Relaxed point defects in PbTeO3 (C2/c)

Each is one defect in a periodic cell, named by the atoms that it adds and removes. Nearby atoms may have rearranged, and its site needn't be the most stable one. Unless it was free, the lattice is the bulk crystal's, which may come from another functional.

O in place of one Te atom (O73Pb24Te23, charge -4), loosely relaxed in r2SCAN:
120
Lattice="0 9.3868 0 13.3687 2.3467 -0.052 5.3447 0 -17.4135" pbc="T T T"
Pb 6.977 1.026 -16.75
O 17.894 3.211 -16.708
Pb 6.865 5.886 -16.661
O 17.813 7.918 -16.675
O 15.156 3.063 -16.111
O 15.098 7.781 -15.982
Pb 14.012 5.806 -15.937
Pb 13.993 10.527 -15.89
Te 10.307 3.189 -15.694
O 9.557 6.21 -15.685
Te 10.405 7.87 -15.733
O 9.555 1.492 -15.491
O 12.127 2.769 -15.502
O 7.239 3.94 -15.359
O 12.169 7.313 -15.413
O 7.174 8.532 -15.382
O 16.506 5.294 -15.325
Te 16.772 3.443 -15.23
O 16.465 9.99 -15.207
Te 16.744 8.134 -15.137
O 6.037 6.346 -14.175
O 6.235 1.627 -14.143
Te 6.123 3.479 -13.921
O 10.173 3.703 -13.876
Te 6.078 8.2 -13.893
O 10.185 8.34 -13.91
O 13.976 5.85 -13.64
O 13.979 10.763 -13.617
Pb 8.938 5.626 -13.213
Pb 8.968 10.241 -13.178
Pb 12.405 3.26 -12.854
Pb 12.492 7.879 -12.855
O 7.427 3.714 -12.589
O 7.476 8.291 -12.649
O 15.368 8.632 -12.378
Te 15.396 10.488 -12.397
Te 15.289 5.777 -12.287
O 11.245 5.994 -12.209
O 11.272 10.65 -12.176
O 15.209 3.947 -11.941
Te 4.686 5.691 -11.054
O 5.032 7.535 -11.109
O 5.048 2.845 -10.964
O 14.09 6.332 -10.963
Te 4.696 0.998 -10.942
O 14.347 10.759 -10.86
O 9.201 5.232 -10.61
O 11.68 3.799 -10.505
O 11.831 8.48 -10.456
O 9.286 9.754 -10.508
Te 11.029 5.544 -10.38
Te 11.091 10.196 -10.345
Pb 7.337 3.355 -10.201
Pb 7.419 7.989 -10.222
O 6.298 0.603 -10.056
O 6.212 5.329 -10.01
O 3.438 5.622 -9.674
O 3.55 0.899 -9.466
Pb 14.593 3.206 -9.44
Pb 14.522 8.068 -9.415
O 15.031 6.178 -7.974
O 15.167 10.761 -7.954
Pb 4.366 7.99 -7.757
Pb 4.223 3.374 -7.67
O 6.97 7.667 -7.677
O 6.838 2.938 -7.55
O 12.482 1.815 -7.483
Pb 11.156 3.683 -7.19
O 12.362 6.243 -7.179
Pb 11.143 8.096 -7.22
Te 7.687 1.334 -7.114
Te 7.613 5.998 -7.103
O 9.479 6.331 -7.142
O 4.632 5.649 -6.797
O 5.577 9.871 -6.787
O 9.422 2.132 -6.693
O 13.56 8.825 -6.624
Te 13.984 10.651 -6.499
Te 14.067 5.987 -6.366
O 13.854 4.137 -6.319
O 4.669 1.478 -6.236
O 3.812 7.785 -5.519
O 3.476 3.724 -5.446
Te 3.51 5.785 -5.264
O 7.438 6.269 -5.27
O 7.464 1.23 -5.221
O 11.225 3.579 -4.927
O 11.066 8.236 -4.946
Pb 5.603 2.913 -4.517
Pb 5.887 8.684 -4.545
Pb 9.6 1.648 -4.26
Pb 9.381 6.223 -4.06
O 4.766 5.695 -3.856
Te 12.681 3.67 -3.718
Te 12.497 8.329 -3.725
O 8.496 3.549 -3.499
O 12.676 5.521 -3.406
O 8.412 8.236 -3.362
O 12.531 10.168 -3.382
O 5.004 1.086 -3.338
Te 1.88 3.591 -2.362
O 11.597 3.301 -2.218
O 11.441 7.931 -2.222
Te 2.158 8.444 -2.198
O 2.449 6.603 -2.05
O 1.609 1.79 -2.009
Te 8.265 3.833 -1.662
O 6.394 3.851 -1.653
O 8.632 5.68 -1.74
Pb 4.784 5.707 -1.63
O 8.889 10.396 -1.609
Te 8.435 8.573 -1.521
O 3.488 3.821 -1.405
O 6.578 8.704 -1.252
Pb 5.176 1.198 -1.221
O 0.756 4.232 -0.968
O 3.471 8.981 -0.972
Pb 11.841 10.771 -1.015
Pb 11.896 6.076 -0.929
O 0.812 8.571 -0.872

O in place of one Te atom (O73Pb24Te23, charge +1, atomic moments summing to 0.9 μB), loosely relaxed in r2SCAN:
120
Lattice="0 9.3868 0 13.3687 2.3467 -0.052 5.3447 0 -17.4135" pbc="T T T"
Pb 6.941 0.98 -16.673
O 17.887 3.085 -16.705
Pb 6.901 5.831 -16.699
O 17.946 7.849 -16.677
O 15.139 2.904 -16.093
O 15.236 7.743 -16.14
Pb 13.977 5.887 -15.92
Te 10.397 3.078 -15.786
Pb 14.061 10.277 -15.792
O 9.49 1.444 -15.708
O 9.867 6.173 -15.701
Te 10.479 7.94 -15.749
O 12.134 2.447 -15.493
O 16.434 5.252 -15.512
O 12.319 7.668 -15.498
Te 16.73 3.42 -15.261
O 7.434 4.063 -15.287
O 7.26 8.518 -15.309
Te 16.831 8.024 -15.159
O 16.577 9.884 -15.143
O 6.308 1.666 -14.374
O 6.012 6.349 -14.158
Te 6.17 3.498 -14.011
O 10.189 3.587 -13.972
Te 6.035 8.2 -13.914
O 10.21 8.326 -13.918
O 13.954 5.972 -13.64
Pb 9.004 5.556 -13.443
O 14.125 10.256 -13.449
Pb 8.918 0.861 -13.285
Pb 12.394 3.071 -12.915
Pb 12.378 7.925 -12.765
O 7.423 3.578 -12.605
O 7.369 8.326 -12.565
Te 15.655 10.539 -12.375
Te 15.254 5.639 -12.308
O 11.178 5.933 -12.222
O 16.147 8.645 -12.084
O 11.207 10.562 -12.138
O 14.865 3.834 -11.967
O 4.713 4.338 -11.623
O 4.762 7.799 -11.282
Te 4.458 5.998 -10.897
O 14.215 6.348 -10.925
O 14.697 10.593 -10.765
O 9.157 4.952 -10.651
O 11.78 3.744 -10.552
O 9.052 9.784 -10.613
O 4.393 1.167 -10.503
Pb 7.123 3.813 -10.386
Te 10.956 5.421 -10.421
Pb 7.032 8.364 -10.334
O 11.631 8.497 -10.314
Te 10.852 10.198 -10.315
O 5.693 1.154 -10.147
O 6.198 5.938 -10.1
Pb 14.425 3.199 -9.593
O 3.572 1.028 -9.409
O 3.456 5.796 -9.36
Pb 14.422 8.107 -9.362
O 15.176 6.249 -7.892
O 15.258 10.891 -7.856
Pb 4.172 3.569 -7.727
Pb 4.23 8.131 -7.656
O 12.512 11.112 -7.601
O 12.434 6.323 -7.463
Pb 11.25 3.608 -7.228
Pb 11.166 8.183 -7.229
Te 7.616 1.527 -7.035
Te 7.629 6.129 -7.011
O 9.412 2.022 -6.912
O 6.795 3.199 -6.867
O 9.459 6.515 -6.92
O 6.904 7.851 -6.873
O 13.726 8.807 -6.68
O 4.536 0.744 -6.503
O 13.789 4.129 -6.52
O 4.461 5.513 -6.521
Te 13.985 5.982 -6.45
Te 13.968 10.656 -6.507
O 3.474 3.043 -5.473
O 3.473 7.74 -5.355
O 7.516 5.686 -5.178
O 7.514 10.42 -5.213
Te 3.41 1.199 -5.08
O 11.281 3.412 -4.957
Te 3.404 5.894 -5.003
O 11.247 8.057 -4.942
Pb 6.335 8.488 -4.49
Pb 6.337 3.751 -4.443
Pb 9.764 10.846 -4.153
Pb 9.738 6.088 -4.095
O 4.778 1.119 -3.787
O 4.834 5.747 -3.791
Te 12.652 3.538 -3.654
Te 12.594 8.219 -3.63
O 8.533 8.046 -3.473
O 8.57 3.395 -3.445
O 12.632 5.38 -3.355
O 12.542 10.067 -3.361
O 2.342 6.463 -2.385
Te 2.032 3.629 -2.288
Te 2.021 8.308 -2.321
O 2.253 1.773 -2.21
O 11.501 3.105 -2.233
O 11.447 7.798 -2.206
O 6.596 4.241 -1.764
O 6.57 8.976 -1.83
O 9.132 10.249 -1.806
O 9.144 5.54 -1.721
Te 8.386 8.544 -1.653
Te 8.416 3.819 -1.603
Pb 4.753 1.207 -1.495
Pb 4.815 5.886 -1.481
O 3.617 3.982 -1.336
O 3.565 8.673 -1.313
O 0.848 8.404 -0.853
Pb 11.839 10.633 -0.872
O 0.887 3.921 -0.825
Pb 11.879 5.961 -0.827

O in place of one Te atom (O73Pb24Te23, charge -1, atomic moments summing to 0.9 μB), loosely relaxed in r2SCAN:
120
Lattice="0 9.3868 0 13.3687 2.3467 -0.052 5.3447 0 -17.4135" pbc="T T T"
O 17.917 3.094 -16.666
Pb 6.933 0.991 -16.628
Pb 6.98 5.782 -16.593
O 17.915 7.98 -16.641
O 15.186 3.069 -16.12
O 15.186 7.758 -16.103
Pb 14.062 5.788 -15.961
Pb 13.973 10.57 -15.923
Te 10.386 3.193 -15.786
Te 10.397 7.825 -15.782
O 9.707 1.455 -15.688
O 9.575 6.151 -15.656
O 12.224 2.845 -15.607
O 12.185 7.311 -15.568
O 16.589 5.272 -15.318
O 7.266 8.532 -15.257
Te 16.787 3.417 -15.192
O 7.34 3.939 -15.2
Te 16.768 8.133 -15.155
O 16.493 9.988 -15.191
O 6.149 1.621 -14.209
O 6.122 6.312 -14.083
O 10.247 8.314 -13.957
O 10.219 3.611 -13.944
Te 6.154 3.449 -13.832
Te 6.143 8.158 -13.793
O 14.017 5.868 -13.674
O 13.962 10.73 -13.626
Pb 9.053 10.236 -13.283
Pb 8.982 5.509 -13.245
Pb 12.448 3.276 -12.894
Pb 12.489 7.87 -12.935
O 7.477 3.485 -12.483
O 7.548 8.25 -12.531
Te 15.382 10.537 -12.394
Te 15.327 5.842 -12.315
O 11.266 5.956 -12.241
O 15.369 8.682 -12.211
O 11.269 10.707 -12.225
O 15.279 4.019 -11.914
Te 4.711 5.778 -11.122
O 4.985 7.634 -11.11
Te 4.698 1.096 -10.974
O 14.12 6.388 -10.993
O 14.314 10.852 -10.874
O 4.947 2.952 -10.81
O 9.291 5.029 -10.63
O 11.927 8.524 -10.555
O 9.323 9.701 -10.636
O 11.889 3.847 -10.444
Te 11.078 5.529 -10.405
Te 11.108 10.2 -10.412
Pb 7.371 3.425 -10.161
O 6.289 5.438 -10.162
Pb 7.454 8.148 -10.234
O 6.325 0.714 -10.12
O 3.532 5.657 -9.654
Pb 14.475 8.208 -9.588
O 3.577 0.774 -9.508
Pb 14.602 3.346 -9.524
O 14.846 6.248 -8.081
Pb 4.134 7.974 -8.065
Pb 4.22 3.868 -7.922
O 15.136 10.843 -7.847
O 6.448 7.327 -7.298
O 12.398 10.913 -7.3
Pb 11.378 3.534 -7.199
O 12.101 6.302 -7.168
O 6.385 4.389 -7.131
Te 7.671 5.914 -7.099
Pb 10.922 8.36 -7.113
O 8.198 1.429 -6.86
O 9.547 1.407 -6.863
O 13.606 4.095 -6.733
O 3.743 5.821 -6.728
Te 13.839 5.965 -6.547
O 4.73 9.699 -6.485
O 9.005 7.401 -6.38
Te 14.019 10.681 -6.339
O 13.896 8.815 -6.232
O 3.763 2.886 -5.655
O 7.673 1.256 -5.601
Te 3.592 1.066 -5.205
O 7.536 5.692 -5.201
Pb 6.546 8.433 -5.135
Te 3.05 5.915 -4.985
O 11.269 3.429 -4.923
O 3.051 7.771 -4.939
O 11.239 8.362 -4.867
Pb 6.221 3.782 -4.762
Pb 9.652 6.363 -4.252
O 4.697 5.636 -4.034
Pb 9.805 10.849 -3.872
O 4.894 0.963 -3.847
Te 12.719 8.323 -3.695
Te 12.572 3.568 -3.563
O 8.495 3.324 -3.46
O 8.493 8.227 -3.439
O 12.846 10.158 -3.391
O 12.478 5.394 -3.182
O 2.183 6.494 -2.319
Te 1.986 8.358 -2.322
O 11.386 2.971 -2.236
Te 2.022 3.62 -2.157
O 11.647 8.027 -2.166
O 2.325 1.787 -1.993
O 6.428 4.251 -1.915
O 8.934 5.635 -1.839
Te 8.253 3.903 -1.686
Pb 4.813 5.98 -1.73
Pb 4.847 1.105 -1.558
Te 8.357 8.496 -1.571
O 8.996 10.268 -1.621
O 6.519 8.78 -1.515
O 3.581 8.637 -1.344
O 3.518 4.163 -1.175
Pb 11.83 6.135 -0.868
O 0.878 8.518 -0.778
O 0.808 3.877 -0.737
Pb 11.928 10.582 -0.737

O in place of one Te atom (O73Pb24Te23, charge -3, atomic moments summing to 0.9 μB), loosely relaxed in r2SCAN:
120
Lattice="0 9.3868 0 13.3687 2.3467 -0.052 5.3447 0 -17.4135" pbc="T T T"
Pb 6.944 1.015 -16.762
O 17.884 3.152 -16.703
O 17.813 7.971 -16.674
Pb 6.871 5.899 -16.632
O 15.139 3.063 -16.136
O 15.097 7.784 -16.015
Pb 14.003 5.806 -15.94
Pb 13.968 10.532 -15.892
Te 10.287 3.185 -15.713
O 9.517 6.21 -15.661
Te 10.391 7.859 -15.735
O 9.531 1.49 -15.513
O 12.101 2.746 -15.518
O 16.516 5.291 -15.367
O 12.142 7.272 -15.426
O 7.143 8.527 -15.378
O 7.244 3.969 -15.31
Te 16.751 3.439 -15.239
O 16.436 9.996 -15.198
Te 16.725 8.141 -15.138
O 6.187 1.643 -14.17
O 6.022 6.357 -14.141
Te 6.099 3.487 -13.902
O 10.156 3.702 -13.896
Te 6.052 8.213 -13.882
O 10.187 8.351 -13.916
O 13.972 5.848 -13.644
O 13.966 10.751 -13.61
Pb 8.959 0.872 -13.199
Pb 8.92 5.61 -13.226
Pb 12.397 3.267 -12.876
Pb 12.459 7.874 -12.844
O 7.41 3.68 -12.562
O 7.442 8.331 -12.631
O 15.439 8.638 -12.4
Te 15.423 10.496 -12.43
Te 15.279 5.797 -12.283
O 11.202 5.993 -12.206
O 11.259 10.666 -12.186
O 15.201 3.973 -11.9
O 4.993 7.552 -11.059
Te 4.676 5.705 -11.038
O 14.079 6.389 -10.973
Te 4.677 1.019 -10.917
O 5.001 2.867 -10.94
O 14.41 10.707 -10.856
O 9.197 5.137 -10.593
O 11.716 3.797 -10.516
O 11.808 8.495 -10.476
O 9.274 9.811 -10.48
Te 11.012 5.521 -10.375
Te 11.088 10.219 -10.355
Pb 7.346 3.391 -10.206
Pb 7.41 8.055 -10.215
O 6.271 0.631 -10.005
O 6.194 5.345 -9.98
O 3.441 5.609 -9.631
Pb 14.598 3.188 -9.457
O 3.532 0.905 -9.443
Pb 14.496 8.14 -9.444
O 15.116 6.277 -7.945
O 15.111 10.701 -7.945
Pb 4.3 7.885 -7.785
Pb 4.192 3.572 -7.703
O 6.9 7.715 -7.664
O 6.857 2.982 -7.397
O 12.412 6.365 -7.276
O 12.432 11.082 -7.27
Te 7.764 1.373 -7.163
Pb 11.272 3.655 -7.18
Te 7.68 6.079 -7.163
O 9.502 6.539 -7.2
Pb 11.207 8.251 -7.193
O 4.542 5.683 -6.822
O 5.424 9.874 -6.821
O 9.485 2.088 -6.741
O 13.776 4.128 -6.589
Te 14.047 5.969 -6.427
O 13.65 8.813 -6.402
Te 14.038 10.649 -6.407
O 4.591 1.393 -6.302
O 3.843 7.75 -5.468
O 3.625 3.75 -5.408
O 7.511 1.077 -5.3
O 7.469 6.25 -5.316
Te 3.52 5.784 -5.181
O 11.192 3.606 -4.913
O 11.1 8.23 -4.926
Pb 5.764 3.012 -4.503
Pb 5.985 8.598 -4.459
Pb 9.646 1.571 -4.249
Pb 9.42 6.204 -4.083
O 4.849 5.685 -3.835
Te 12.62 3.682 -3.66
Te 12.544 8.333 -3.718
O 8.492 3.454 -3.519
O 5.127 1.115 -3.421
O 8.418 8.198 -3.368
O 12.606 10.177 -3.419
O 12.573 5.526 -3.328
Te 1.866 3.573 -2.328
O 11.524 3.238 -2.205
O 11.471 7.99 -2.204
Te 2.152 8.393 -2.228
O 2.44 6.549 -2.072
O 1.599 1.762 -2.034
O 8.618 5.646 -1.829
O 6.391 3.821 -1.736
Te 8.264 3.804 -1.695
O 8.84 10.389 -1.657
Pb 4.775 5.677 -1.592
Te 8.443 8.561 -1.529
O 3.494 3.763 -1.396
Pb 5.177 1.179 -1.281
O 6.586 8.653 -1.28
O 3.517 8.921 -1.064
Pb 11.871 10.724 -0.971
O 0.763 4.173 -0.907
Pb 11.87 6.143 -0.892
O 0.835 8.548 -0.873

Pb in place of one O atom (O71Pb25Te24, charge +2), relaxed in r2SCAN:
120
Lattice="0 9.3868 0 13.3687 2.3467 -0.052 5.3447 0 -17.4135" pbc="T T T"
Pb 6.837 5.801 -16.765
O 17.896 7.922 -16.73
Pb 6.964 0.955 -16.597
O 17.979 3.213 -16.608
O 15.238 2.939 -16.24
O 15.223 7.861 -16.075
Pb 13.934 6.037 -15.964
O 10.066 6.324 -15.896
Te 10.558 8.13 -15.939
Pb 14.056 10.336 -15.85
Te 10.395 3.164 -15.818
O 12.416 7.962 -15.808
O 12.159 2.581 -15.587
O 9.532 1.53 -15.457
O 16.391 5.334 -15.492
O 7.419 3.995 -15.369
Te 16.706 3.507 -15.251
O 7.327 8.493 -15.243
Te 16.861 8.067 -15.144
O 16.633 9.932 -15.067
O 6.019 6.279 -14.222
O 6.608 1.626 -14.145
O 10.317 3.86 -14.078
O 10.305 8.435 -14.081
Te 6.332 3.472 -13.939
Te 6.138 8.104 -13.837
Pb 9.093 5.863 -13.658
O 13.85 5.994 -13.668
O 14.103 10.592 -13.546
Pb 9.073 10.261 -13.288
Pb 12.494 3.313 -13.118
Pb 12.44 8.188 -12.708
O 7.612 3.808 -12.603
O 7.518 8.017 -12.532
Te 15.701 10.454 -12.526
O 15.804 8.584 -12.438
O 11.316 1.409 -12.28
Te 15.106 5.854 -12.274
O 10.963 6.429 -12.182
O 14.957 4.024 -11.895
Te 4.495 5.499 -11.226
O 4.874 7.353 -11.235
O 13.903 6.559 -11.017
Te 4.992 0.98 -10.916
O 5.216 2.828 -10.881
O 11.27 3.952 -10.899
O 14.879 10.563 -10.824
O 8.962 5.576 -10.478
Te 10.843 5.704 -10.456
Pb 7.539 3.566 -10.36
Te 11.699 10.835 -10.388
Pb 7.125 7.391 -10.344
O 11.934 8.917 -10.336
O 6.091 5.272 -10.138
O 6.597 9.947 -10.028
O 3.388 5.345 -9.725
Pb 14.8 3.128 -9.609
O 3.781 0.777 -9.487
Pb 14.461 8.261 -9.457
Pb 9.164 9.694 -9.355
Pb 4.098 3.681 -7.918
O 15.081 6.267 -7.935
O 15.201 10.726 -7.859
Pb 4.21 8.128 -7.67
O 8.845 1.528 -7.545
O 12.442 11.1 -7.487
Pb 11.466 3.826 -7.164
O 12.367 6.269 -7.211
Pb 11.219 8.18 -7.105
Te 7.01 1.367 -6.988
Te 7.629 6.135 -6.935
O 6.655 3.191 -6.832
O 9.454 6.518 -6.842
O 6.887 7.851 -6.769
O 4.312 5.577 -6.611
O 13.758 4.127 -6.522
O 13.61 8.781 -6.515
Te 13.939 10.627 -6.457
O 4.443 0.713 -6.442
Te 14.059 5.987 -6.393
O 3.258 3.025 -5.48
O 3.358 7.75 -5.316
O 7.393 1.058 -5.162
O 7.493 5.647 -5.12
Te 3.289 1.204 -5.042
Te 3.313 5.897 -5.039
O 11.229 3.494 -4.938
O 11.114 8.168 -4.873
Pb 6.253 3.739 -4.412
Pb 6.228 8.469 -4.374
Pb 9.633 10.853 -4.123
Pb 9.676 6.082 -4.005
O 4.687 1.197 -3.771
O 4.757 5.737 -3.847
Te 12.577 3.559 -3.597
Te 12.478 8.266 -3.566
O 8.487 3.396 -3.393
O 8.438 8.037 -3.443
O 12.616 5.403 -3.314
O 12.416 10.104 -3.236
Te 1.944 3.648 -2.308
O 2.228 6.459 -2.307
Te 1.932 8.309 -2.294
O 2.176 1.791 -2.204
O 11.408 3.168 -2.185
O 11.31 7.779 -2.185
O 9.139 10.263 -1.875
O 6.541 9.072 -1.809
O 6.489 4.2 -1.713
O 9.017 5.547 -1.662
Te 8.34 8.581 -1.635
Pb 4.625 1.29 -1.508
Te 8.315 3.813 -1.547
Pb 4.739 5.896 -1.505
O 3.534 3.995 -1.357
O 3.52 8.691 -1.366
O 0.81 3.948 -0.836
Pb 11.821 5.969 -0.793
O 0.81 8.457 -0.787
Pb 11.783 10.713 -0.794

Pb in place of one O atom (O71Pb25Te24, charge +4), loosely relaxed in r2SCAN:
120
Lattice="0 9.3868 0 13.3687 2.3467 -0.052 5.3447 0 -17.4135" pbc="T T T"
Pb 6.796 1.138 -16.889
O 17.814 3.199 -16.674
Pb 6.743 5.744 -16.688
O 17.716 8.41 -16.449
Te 10.404 3.429 -16.058
Pb 13.858 10.616 -16.099
O 9.539 1.755 -16.041
O 15.124 3.076 -15.984
Pb 14.165 5.839 -15.994
O 12.181 2.857 -15.875
Te 10.367 7.956 -15.742
O 9.526 6.311 -15.608
O 15.036 7.927 -15.565
O 12.156 7.389 -15.528
O 16.471 5.305 -15.194
Te 16.769 3.443 -15.137
O 7.236 3.991 -15.142
O 7.555 8.901 -15.121
Te 16.767 8.152 -14.873
O 16.421 9.978 -14.352
O 10.205 3.675 -14.179
O 6.421 6.451 -14.153
O 6.121 1.701 -14.086
O 10.305 8.649 -13.958
Pb 8.762 1.379 -13.87
Te 6.282 8.292 -13.859
Te 6.033 3.532 -13.759
O 13.821 10.562 -13.731
O 13.884 5.792 -13.633
Pb 8.795 5.515 -13.411
Pb 12.86 7.925 -13.285
Pb 12.459 3.291 -13.171
Te 15.305 10.425 -12.577
O 7.468 3.6 -12.516
Te 15.412 5.699 -12.463
O 7.457 8.396 -12.388
O 15.439 3.857 -12.284
O 15.19 8.623 -12.125
O 11.198 1.394 -12.022
O 11.081 6.547 -11.986
Pb 9.987 8.602 -11.645
O 4.949 2.941 -11.191
Te 4.631 1.091 -11.054
Te 4.579 5.691 -10.965
O 13.876 11.009 -10.988
O 11.955 4.034 -10.9
O 14.484 5.982 -10.86
O 4.862 7.567 -10.907
O 9.254 5.001 -10.621
Te 11.013 5.537 -10.356
O 12.011 8.894 -10.252
Te 12.089 10.769 -10.344
Pb 7.419 3.475 -10.236
O 6.266 5.412 -10.176
Pb 6.978 7.988 -10.118
O 6.172 0.73 -10.031
O 3.484 1.07 -9.559
Pb 14.597 3.765 -9.485
O 3.559 5.486 -9.425
Pb 14.583 7.865 -9.43
O 15.16 11.074 -7.965
O 15.135 5.933 -7.932
Pb 4.1 8.344 -7.859
Pb 4.278 3.387 -7.703
O 12.447 6.313 -7.463
O 12.421 11.025 -7.467
Pb 11.261 8.258 -7.259
Pb 11.195 3.538 -7.113
Te 7.621 1.446 -7.007
Te 7.62 6.141 -7.037
O 6.823 7.834 -6.973
O 6.809 3.132 -6.882
O 9.424 6.623 -6.883
O 13.865 8.764 -6.876
O 9.421 1.916 -6.789
O 4.414 0.843 -6.589
Te 14.011 10.603 -6.555
O 4.6 5.335 -6.451
Te 13.971 5.953 -6.426
O 13.628 4.113 -6.307
O 3.436 7.708 -5.585
O 3.368 3.011 -5.363
O 7.469 5.733 -5.194
O 7.45 10.337 -5.198
Te 3.33 1.16 -5.081
Te 3.392 5.883 -5.137
O 11.33 8.186 -4.958
O 11.199 3.309 -4.876
Pb 6.272 8.362 -4.555
Pb 6.242 3.824 -4.501
Pb 9.744 6.172 -4.241
Pb 9.637 10.735 -4.157
O 4.718 0.976 -3.827
O 4.687 5.873 -3.765
Te 12.666 3.501 -3.707
Te 12.612 8.209 -3.574
O 8.463 3.309 -3.5
O 8.518 8.059 -3.501
O 12.597 5.354 -3.396
O 12.591 10.036 -3.134
Te 2.027 3.595 -2.178
O 11.407 7.686 -2.243
Te 1.963 8.253 -2.202
O 11.647 3.194 -2.146
O 2.239 1.73 -2.028
O 2.156 6.407 -2.028
O 6.566 4.395 -1.85
O 9.225 5.468 -1.84
O 6.489 8.708 -1.763
Te 8.335 3.82 -1.693
Te 8.339 8.416 -1.653
O 8.963 10.18 -1.687
Pb 4.802 1.103 -1.543
Pb 4.722 5.987 -1.492
O 3.543 4.01 -1.159
O 3.537 8.636 -1.242
Pb 11.746 5.653 -1.106
Pb 11.807 10.632 -0.889
O 0.777 3.812 -0.768
O 0.815 8.561 -0.728

Pb in place of one O atom (O71Pb25Te24, charge -2), loosely relaxed in r2SCAN:
120
Lattice="0 9.3868 0 13.3687 2.3467 -0.052 5.3447 0 -17.4135" pbc="T T T"
O 17.96 3.152 -16.653
O 17.793 7.843 -16.706
Pb 6.828 5.811 -16.556
Pb 6.927 0.943 -16.537
O 15.231 2.94 -16.271
O 15.071 7.741 -16.154
Pb 13.821 5.875 -16.056
O 12.112 7.583 -16.037
O 9.554 6.263 -15.917
Te 10.29 7.99 -15.911
Te 10.47 3.282 -15.75
Pb 13.963 10.491 -15.808
O 12.306 2.916 -15.498
O 16.427 5.285 -15.473
O 9.781 1.585 -15.425
Te 16.724 3.458 -15.265
O 7.131 8.425 -15.272
O 7.393 3.972 -15.2
Te 16.68 8.022 -15.197
O 16.439 9.886 -15.2
O 6.263 1.595 -14.236
O 5.829 6.295 -14.219
O 10.371 4.009 -14.017
O 10.219 8.146 -14.03
Te 5.955 8.122 -13.814
Te 6.394 3.391 -13.722
O 13.799 5.869 -13.748
O 14.021 10.819 -13.499
Pb 9.091 5.882 -13.42
Pb 9.004 10.221 -13.077
Pb 12.45 3.324 -12.924
Pb 12.49 8.093 -12.825
O 7.854 3.212 -12.548
O 7.347 8.104 -12.532
Te 15.638 10.52 -12.504
Te 15.143 5.801 -12.42
O 15.397 8.656 -12.363
O 11.308 10.648 -12.339
O 11.064 6.328 -12.121
O 15.034 3.993 -11.983
O 4.607 7.394 -11.583
Te 4.5 5.516 -11.524
O 6.328 5.389 -11.109
O 14.025 6.49 -11.091
O 5.327 2.75 -10.919
Te 4.639 1.021 -10.738
O 15.015 10.767 -10.746
O 12.405 8.806 -10.538
O 11.394 4.09 -10.42
O 9.008 5.641 -10.409
Te 11.687 10.606 -10.423
Te 10.881 5.869 -10.288
Pb 7.158 7.509 -10.301
Pb 7.596 3.552 -10.232
O 3.732 5.337 -9.815
Pb 14.659 8.34 -9.697
Pb 8.977 9.969 -9.734
O 5.917 9.645 -9.62
Pb 14.497 3.32 -9.533
O 3.401 1.395 -9.367
O 15.143 6.098 -8.094
Pb 4.095 3.621 -8.021
O 15.204 10.983 -7.865
Pb 4.306 8.209 -7.664
O 12.39 6.355 -7.559
O 12.425 10.968 -7.462
Pb 11.196 8.354 -7.258
Pb 11.125 3.414 -7.173
Te 7.757 1.381 -7.003
O 7.27 3.204 -6.952
Te 7.615 6.232 -6.92
O 13.665 4.077 -6.68
O 4.289 5.605 -6.694
O 9.379 6.796 -6.707
O 6.709 7.856 -6.727
Te 13.956 5.93 -6.634
O 9.587 1.629 -6.47
O 13.862 8.834 -6.524
Te 14.006 10.691 -6.45
O 4.586 0.713 -6.382
O 3.372 3.058 -5.54
O 3.366 7.752 -5.318
Te 3.346 1.255 -5.084
O 7.508 5.666 -5.129
Te 3.303 5.88 -5.121
O 7.479 1.129 -4.976
O 11.243 3.401 -4.885
O 11.201 8.231 -4.901
Pb 6.383 3.589 -4.634
Pb 6.239 8.691 -4.366
Pb 9.685 10.76 -4.092
Pb 9.662 6.229 -4.043
O 4.72 5.63 -3.907
O 4.669 1.269 -3.726
Te 12.608 8.247 -3.651
Te 12.629 3.541 -3.616
O 8.514 3.404 -3.455
O 12.636 5.389 -3.332
O 8.484 8.142 -3.327
O 12.676 10.074 -3.256
Te 1.914 3.641 -2.27
Te 1.982 8.289 -2.273
O 2.148 1.785 -2.209
O 2.275 6.437 -2.22
O 11.494 7.813 -2.204
O 11.539 3.15 -2.141
O 6.437 4.045 -1.786
O 6.507 9.218 -1.802
O 8.901 5.554 -1.7
Te 8.287 3.785 -1.623
Pb 4.738 5.843 -1.628
Te 8.228 8.551 -1.483
Pb 4.608 1.353 -1.444
O 3.572 8.695 -1.355
O 9.129 10.175 -1.397
O 3.513 3.975 -1.332
O 0.799 3.872 -0.775
Pb 11.838 5.966 -0.83
O 0.868 8.472 -0.769
Pb 11.824 10.627 -0.841
